Relaxed surfaces of Si6Zr2Se2TiHf (P4mm)

Miller indices refer to the conventional cell with roughly a = 3.6 Å, c = 16.0 Å. A slab's termination, or an adsorbate's site, needn't be the most stable one. Unless it was free, the lattice is the bulk crystal's, which may come from another functional.

A (001) slab (1 Hf, 2 Se, 6 Si, 1 Ti and 2 Zr atoms), relaxed in r2SCAN with the first 4 atoms held:
12
Lattice="3.5714 0 0 0 3.5714 0 0 0 29.5178" pbc="T T F"
Zr 0 0 12.741
Se 1.786 1.786 13.931
Si 0 0 16.449
Ti 1.786 1.786 16.709
Si 0 0 7.846
Hf 1.786 1.786 8.48
Si 1.786 0 10.606
Si 0 1.786 10.606
Si 1.786 0 18.701
Si 0 1.786 18.701
Zr 0 0 20.859
Se 1.786 1.786 22.017

A (001) slab (1 Hf, 2 Se, 6 Si, 1 Ti and 2 Zr atoms), relaxed in r2SCAN with the first 4 atoms held:
12
Lattice="3.5714 0 0 0 3.5714 0 0 0 28.9115" pbc="T T F"
Zr 0 0 11.937
Se 1.786 1.786 13.069
Si 0 0 14.981
Hf 1.786 1.786 15.928
Si 0 0 7.358
Ti 1.786 1.786 7.775
Si 1.786 0 9.775
Si 0 1.786 9.775
Si 1.786 0 18.063
Si 0 1.786 18.063
Zr 0 0 20.253
Se 1.786 1.786 21.381
